Relaxed structures: P63/mmc NbSe2(0001) on P63mc CdS(11-20)

14 cells of NbSe2(0001) on 3 of CdS(11-20), with [11-20] along [0001]; the film is strained by +4.9% and −4.6% in the plane and +0.3% along its normal. The learned potential PET-MAD placed the film on the substrate, for up to three pairs of terminations. DFT then relaxed up to 6 Å on each side of the interface, with the rest of the substrate held and the rest of the film rigid, and the same atoms of each slab alone.

The interface (54 Cd, 28 Nb, 54 S and 56 Se atoms), relaxed in r2SCAN+rVV10:
192
Lattice="6.7608 0 0 0 21.5601 0 0 0 43.2" pbc="T T F"
S 0.743 2.268 6.987
S 4.123 4.918 6.992
S 0.743 9.455 6.987
S 4.123 12.104 6.992
S 0.743 16.642 6.987
S 4.123 19.291 6.992
Cd 3.047 2.802 7.606
Cd 6.428 4.382 7.606
Cd 3.047 9.989 7.606
Cd 6.428 11.569 7.606
Cd 3.047 17.176 7.606
Cd 6.428 18.756 7.606
Cd 6.753 1.165 9.109
Cd 3.371 6.02 9.113
Cd 6.753 8.352 9.109
Cd 3.371 13.207 9.113
Cd 6.753 15.539 9.109
Cd 3.371 20.394 9.113
S 4.187 1.238 9.209
S 0.806 5.948 9.209
S 4.187 8.425 9.209
S 0.806 13.135 9.209
S 4.187 15.612 9.209
S 0.806 20.321 9.209
S 0.809 2.373 11.23
S 4.19 4.813 11.232
S 0.809 9.56 11.23
S 4.19 11.999 11.232
S 0.809 16.747 11.23
S 4.19 19.186 11.232
Cd 3.357 2.417 11.302
Cd 6.738 4.767 11.302
Cd 3.357 9.604 11.302
Cd 6.738 11.954 11.302
Cd 3.357 16.79 11.302
Cd 6.738 19.141 11.302
Cd 0.003 1.198 13.328
S 4.223 1.198 13.328
S 0.842 5.989 13.328
Cd 3.383 5.989 13.328
Cd 0.003 8.384 13.328
S 4.223 8.384 13.328
S 0.842 13.176 13.328
Cd 3.383 13.176 13.328
Cd 0.003 15.571 13.328
S 4.223 15.571 13.328
S 0.842 20.362 13.328
Cd 3.383 20.362 13.328
S 0.842 2.396 15.402
Cd 3.383 2.396 15.402
Cd 0.003 4.791 15.402
S 4.223 4.791 15.402
S 0.842 9.582 15.402
Cd 3.383 9.582 15.402
Cd 0.003 11.978 15.402
S 4.223 11.978 15.402
S 0.842 16.769 15.402
Cd 3.383 16.769 15.402
Cd 0.003 19.164 15.402
S 4.223 19.164 15.402
Cd 0.003 1.198 17.477
S 4.223 1.198 17.477
S 0.842 5.989 17.477
Cd 3.383 5.989 17.477
Cd 0.003 8.384 17.477
S 4.223 8.384 17.477
S 0.842 13.176 17.477
Cd 3.383 13.176 17.477
Cd 0.003 15.571 17.477
S 4.223 15.571 17.477
S 0.842 20.362 17.477
Cd 3.383 20.362 17.477
Cd 3.378 2.401 19.534
Cd 6.757 4.78 19.521
Cd 3.377 9.579 19.539
S 4.208 11.978 19.547
Cd 6.751 11.957 19.515
S 0.831 16.758 19.547
Cd 3.372 16.789 19.515
Cd 6.751 19.149 19.518
S 0.833 2.384 19.55
S 4.214 4.801 19.551
S 0.832 9.562 19.556
S 4.208 19.182 19.559
Cd 6.754 1.146 21.617
S 4.203 1.214 21.622
S 0.833 5.963 21.612
Cd 3.386 6.012 21.639
S 4.208 8.418 21.646
S 0.81 13.154 21.598
Cd 3.357 13.203 21.615
S 4.203 15.597 21.597
Cd 6.753 15.552 21.635
S 0.823 20.314 21.614
Cd 0.002 8.361 21.651
Cd 3.375 20.38 21.659
Cd 6.524 4.397 23.256
Cd 6.482 11.656 23.297
Cd 3.122 17.116 23.278
Cd 6.49 18.805 23.305
Cd 3.128 2.699 23.356
Cd 3.157 9.945 23.358
S 0.762 2.214 23.742
S 4.168 4.884 23.73
S 0.782 9.492 23.744
S 0.771 16.633 23.749
S 4.126 12.165 23.755
S 4.137 19.292 23.784
Se 1.397 5.772 26.703
Se 3.332 8.846 26.727
Se 1.881 11.931 26.747
Se 0.434 14.969 26.722
Se 3.822 14.982 26.659
Se 2.354 18.079 26.74
Se 0.927 21.162 26.655
Se 4.297 21.173 26.695
Se 2.842 2.687 26.764
Se 6.198 2.714 26.77
Se 4.799 5.783 26.769
Se 6.68 8.824 26.812
Se 5.306 11.902 26.812
Se 5.749 18.088 26.754
Nb 1.071 1.561 28.376
Nb 4.524 1.569 28.402
Nb 6.431 4.741 28.428
Nb 3.044 4.781 28.392
Nb 1.622 7.777 28.407
Nb 4.942 7.755 28.447
Nb 3.518 10.871 28.406
Nb 2.122 13.995 28.39
Nb 5.436 14.003 28.402
Nb 0.636 16.962 28.386
Nb 4.005 16.951 28.372
Nb 2.553 20.133 28.365
Nb 5.961 20.188 28.367
Nb 0.192 10.824 28.459
Se 2.828 2.68 29.996
Se 2.366 18.086 30.008
Se 5.736 18.095 29.994
Se 6.224 2.68 30.055
Se 4.782 5.745 30.11
Se 1.409 5.77 30.079
Se 6.707 8.812 30.097
Se 3.314 8.855 30.076
Se 5.275 11.928 30.058
Se 1.906 11.963 30.068
Se 0.44 14.989 30.067
Se 3.816 15.009 30.089
Se 4.296 21.142 30.061
Se 0.929 21.151 30.056
Se 2.56 0.718 33.109
Se 5.94 0.718 33.109
Se 1.111 3.798 33.109
Se 4.491 3.798 33.109
Se 3.043 6.878 33.109
Se 6.423 6.878 33.109
Se 1.594 9.958 33.109
Se 4.974 9.958 33.109
Se 0.145 13.039 33.109
Se 3.526 13.039 33.109
Se 2.077 16.119 33.109
Se 5.457 16.119 33.109
Se 0.628 19.198 33.109
Se 4.008 19.198 33.109
Nb 0.913 1.769 34.752
Nb 4.293 1.769 34.752
Nb 2.844 4.849 34.752
Nb 6.225 4.849 34.752
Nb 1.395 7.929 34.752
Nb 4.776 7.929 34.752
Nb 3.327 11.009 34.752
Nb 6.708 11.009 34.752
Nb 1.878 14.089 34.752
Nb 5.259 14.089 34.752
Nb 0.43 17.169 34.752
Nb 3.81 17.169 34.752
Nb 2.361 20.249 34.752
Nb 5.742 20.249 34.752
Se 2.559 0.715 36.415
Se 5.939 0.715 36.415
Se 1.11 3.795 36.415
Se 4.49 3.795 36.415
Se 3.042 6.875 36.415
Se 6.422 6.875 36.415
Se 1.593 9.955 36.415
Se 4.973 9.955 36.415
Se 0.144 13.035 36.415
Se 3.525 13.035 36.415
Se 2.076 16.115 36.415
Se 5.456 16.115 36.415
Se 0.627 19.195 36.415
Se 4.008 19.195 36.415

The strained slab of P63/mmc NbSe2(0001) alone (28 Nb and 56 Se atoms), relaxed in r2SCAN+rVV10:
84
Lattice="6.7608 0 0 0 21.5601 0 0 0 23.04" pbc="T T F"
Se 2.854 2.682 6.694
Se 6.235 2.68 6.695
Se 1.408 5.76 6.689
Se 4.788 5.761 6.687
Se 3.338 8.839 6.691
Se 6.718 8.84 6.692
Se 1.89 11.921 6.691
Se 5.27 11.922 6.692
Se 0.441 15 6.686
Se 3.822 14.999 6.689
Se 2.372 18.081 6.694
Se 5.753 18.081 6.694
Se 0.924 21.16 6.686
Se 4.305 21.16 6.687
Nb 1.126 1.617 8.359
Nb 4.503 1.619 8.358
Nb 3.06 4.714 8.359
Nb 6.437 4.713 8.359
Nb 1.609 7.783 8.359
Nb 4.988 7.783 8.359
Nb 0.16 10.868 8.359
Nb 3.54 10.864 8.359
Nb 2.089 13.951 8.358
Nb 5.476 13.951 8.359
Nb 0.642 17.02 8.359
Nb 4.023 17.02 8.358
Nb 2.575 20.116 8.358
Nb 5.956 20.113 8.358
Se 2.86 2.68 10.009
Se 6.241 2.679 10.008
Se 1.413 5.758 10.014
Se 4.793 5.759 10.016
Se 3.343 8.838 10.012
Se 6.724 8.838 10.011
Se 1.896 11.92 10.011
Se 5.275 11.92 10.011
Se 0.446 14.998 10.016
Se 3.827 14.997 10.013
Se 2.377 18.08 10.008
Se 5.758 18.08 10.009
Se 0.929 21.158 10.017
Se 4.31 21.158 10.016
Se 2.602 0.7 12.985
Se 5.982 0.7 12.985
Se 1.153 3.78 12.985
Se 4.534 3.78 12.985
Se 3.085 6.861 12.985
Se 6.465 6.861 12.985
Se 1.636 9.941 12.985
Se 5.017 9.941 12.985
Se 0.188 13.021 12.985
Se 3.568 13.021 12.985
Se 2.119 16.101 12.985
Se 5.5 16.101 12.985
Se 0.67 19.18 12.985
Se 4.051 19.18 12.985
Nb 0.955 1.751 14.628
Nb 4.335 1.751 14.628
Nb 2.887 4.831 14.628
Nb 6.267 4.831 14.628
Nb 1.438 7.911 14.628
Nb 4.818 7.911 14.628
Nb 3.37 10.991 14.628
Nb 6.75 10.991 14.628
Nb 1.921 14.071 14.628
Nb 5.301 14.071 14.628
Nb 0.472 17.151 14.628
Nb 3.852 17.151 14.628
Nb 2.404 20.231 14.628
Nb 5.784 20.231 14.628
Se 2.601 0.697 16.291
Se 5.981 0.697 16.291
Se 1.152 3.776 16.291
Se 4.533 3.776 16.291
Se 3.084 6.857 16.291
Se 6.464 6.857 16.291
Se 1.635 9.937 16.291
Se 5.016 9.937 16.291
Se 0.187 13.017 16.291
Se 3.567 13.017 16.291
Se 2.118 16.097 16.291
Se 5.499 16.097 16.291
Se 0.669 19.177 16.291
Se 4.05 19.177 16.291
